Relaxed surfaces of PtGe64 (R-3m)

Miller indices refer to the conventional cell with roughly a = 16.3 Å, c = 20.0 Å. A slab's termination, or an adsorbate's site, needn't be the most stable one. Unless it was free, the lattice is the bulk crystal's, which may come from another functional.

A (22-43) slab (192 Ge and 3 Pt atoms), relaxed in r2SCAN+rVV10 with the first 81 atoms held:
195
Lattice="16.0584 0 0 -8.0309 26.6324 0 0 0 24.3952" pbc="T T F"
Ge -6.964 25.67 10.437
Ge 2.99 5.732 10.545
Ge -1.019 19.05 10.534
Ge 7.012 19.048 10.542
Ge 6.967 5.659 10.645
Ge 11.055 5.72 10.556
Ge -0.99 5.757 10.562
Ge -2.998 12.411 10.564
Ge 1.057 12.424 10.588
Ge 5.031 12.415 10.562
Ge 9.086 12.425 10.587
Ge -5.008 19.062 10.574
Ge 3.026 19.07 10.56
Ge -2.958 25.741 10.587
Ge 1.027 25.724 10.551
Ge 5.074 25.742 10.59
Ge 1.062 1.604 10.889
Ge 2.956 8.155 10.947
Ge 10.982 8.154 10.944
Ge -1.059 21.471 10.946
Ge 6.97 21.471 10.946
Ge 5.039 1.532 10.989
Ge 9.019 1.507 10.972
Ge 13.033 1.543 10.978
Ge -1.028 8.172 10.982
Ge -3.027 14.826 10.973
Ge 1.017 14.846 11
Ge 5.006 14.834 10.96
Ge 9.044 14.848 10.991
Ge -5.033 21.481 10.972
Ge 2.996 21.484 10.97
Ge 6.962 8.226 11.096
Ge 3.026 2.14 12.244
Ge 11.019 2.124 12.245
Ge 12.999 8.762 12.234
Ge -1.019 15.431 12.24
Ge 7.012 15.438 12.244
Ge 8.984 22.016 12.223
Ge 0.955 22.11 12.179
Ge 7.039 2.121 12.275
Ge 14.996 2.248 12.253
Ge 0.979 8.777 12.265
Ge 4.918 8.778 12.267
Ge 9.018 8.79 12.293
Ge 3.026 15.438 12.272
Ge 11.05 15.454 12.275
Ge -3.04 22.096 12.257
Ge 4.989 22.085 12.263
Pt 0 0 12.479
Ge 3.038 4.548 12.695
Ge 11.068 4.536 12.7
Ge -0.956 4.616 12.734
Ge -3.023 11.178 12.683
Ge 1.015 11.194 12.714
Ge 5.002 11.194 12.685
Ge 9.047 11.202 12.718
Ge -0.991 17.843 12.665
Ge -4.972 17.87 12.723
Ge 3.109 17.855 12.69
Ge 7.049 17.856 12.693
Ge -6.968 24.385 12.704
Ge -2.992 24.508 12.712
Ge 0.988 24.511 12.682
Ge 5.002 24.492 12.714
Ge 7.073 4.523 12.778
Ge 1.065 18.407 13.861
Ge 5.031 5.148 13.987
Ge 1.057 5.162 14.011
Ge 9.086 5.161 14.012
Ge 13.06 5.151 13.986
Ge -1.017 11.785 13.966
Ge 3.021 11.798 13.998
Ge 7.01 11.786 13.958
Ge 11.055 11.807 13.984
Ge -2.955 18.478 14.013
Ge 5.071 18.477 14.011
Ge 9.056 18.46 13.975
Ge -5.005 25.089 13.98
Ge -0.992 25.126 13.986
Ge 2.988 25.101 13.969
Ge 6.965 25.028 14.069
Ge -1.678 12.855 6.936
Ge -3.688 19.497 6.899
Ge 4.357 19.501 6.888
Ge -4.371 26.204 6.897
Ge 3.654 26.164 6.944
Ge 6.298 26.172 6.943
Ge 0.271 6.269 6.966
Ge 13.685 6.302 6.973
Ge 9.083 8.897 6.974
Ge 3.725 12.861 6.959
Ge 6.389 12.864 7.006
Ge 11.709 12.859 7
Ge 1.711 19.543 6.997
Ge 9.721 19.538 6.984
Ge -1.715 26.199 6.981
Ge 6.173 6.388 7.132
Ge 11.127 1.635 7.99
Ge 14.906 1.622 7.994
Ge 3.08 1.655 7.98
Ge 6.897 1.655 7.997
Ge 0.819 8.358 8.005
Ge 4.964 8.377 7.988
Ge 13.067 8.379 8.036
Ge -1.07 14.938 7.985
Ge 3.117 14.941 7.995
Ge 6.964 14.962 8.025
Ge 11.142 14.955 8.024
Ge -3.093 21.582 7.962
Ge 1.106 21.625 8.037
Ge 4.921 21.584 7.96
Ge 9.131 21.62 8.025
Pt 8.199 7.206 8.362
Ge 0.951 2.731 8.695
Ge 10.9 9.317 8.749
Ge 9.009 2.669 8.764
Ge 4.995 2.899 8.848
Ge 13.025 2.902 8.845
Ge 2.893 9.401 8.792
Ge 1.025 15.997 8.801
Ge 9.054 16.021 8.81
Ge 5.027 16.194 8.838
Ge -1.014 22.667 8.771
Ge 7.004 22.654 8.766
Ge 6.979 9.389 8.905
Ge -1.063 9.591 8.875
Ge -2.995 16.179 8.854
Ge -4.994 22.841 8.857
Ge 3.037 22.859 8.858
Ge 7.011 25.165 9.146
Ge 0.969 5.235 9.164
Ge 13.074 5.34 9.218
Ge 5.029 5.354 9.217
Ge 11.09 11.805 9.222
Ge 3.043 11.893 9.195
Ge -0.987 12.041 9.249
Ge 1.031 18.51 9.197
Ge 9.063 18.525 9.205
Ge -3.039 18.643 9.195
Ge 4.994 18.642 9.192
Ge -1.004 25.178 9.185
Ge -4.896 25.298 9.19
Ge 9.021 5.124 9.264
Ge 7.055 11.889 9.253
Ge 3.076 25.302 9.254
Ge 2.968 0.871 14.382
Ge 11.05 0.877 14.392
Ge 1.004 7.55 14.43
Ge 12.933 7.647 14.436
Ge -0.982 14.237 14.408
Ge 7.083 14.173 14.362
Ge 2.991 14.258 14.445
Ge -3.015 20.975 14.437
Ge 0.912 20.975 14.412
Ge 7.058 0.979 14.479
Ge 5.113 7.64 14.467
Ge 9.024 7.672 14.499
Ge 11.129 14.297 14.454
Ge 8.962 20.84 14.455
Ge 5.004 20.959 14.469
Ge 15.106 1.004 14.648
Ge 4.935 2.023 15.225
Ge 12.995 2.121 15.162
Ge -1.006 8.673 15.187
Ge 3.006 8.653 15.229
Ge 1.004 15.467 15.199
Ge -5.111 21.989 15.22
Ge 9.134 2.092 15.274
Ge 1.113 2.183 15.293
Ge 5.088 15.232 15.254
Ge -2.85 15.537 15.289
Ge 2.932 22.001 15.314
Ge 7.047 22.045 15.3
Ge 8.123 16.783 15.641
Ge -0.01 23.481 15.589
Ge 7.619 10.467 15.912
Ge 10.411 10.472 15.916
Ge 9.076 14.476 15.859
Pt -0.211 19.173 15.864
Ge 7.06 8.026 16.035
Ge 10.991 8.041 16.015
Ge -1.197 21.427 16.106
Ge 4.383 4.137 16.22
Ge 9.8 4.194 16.247
Ge 2.333 10.75 16.193
Ge -0.342 10.757 16.177
Ge 5.684 17.356 16.236
Ge -5.643 24.096 16.231
Ge 12.471 4.2 16.272
Ge 1.734 4.264 16.315
Ge 7.75 24.147 16.295
Ge 2.39 24.151 16.316
Ge -2.27 17.779 16.37
Ge 1.298 17.432 16.524
Ge 8.992 12.058 17.24
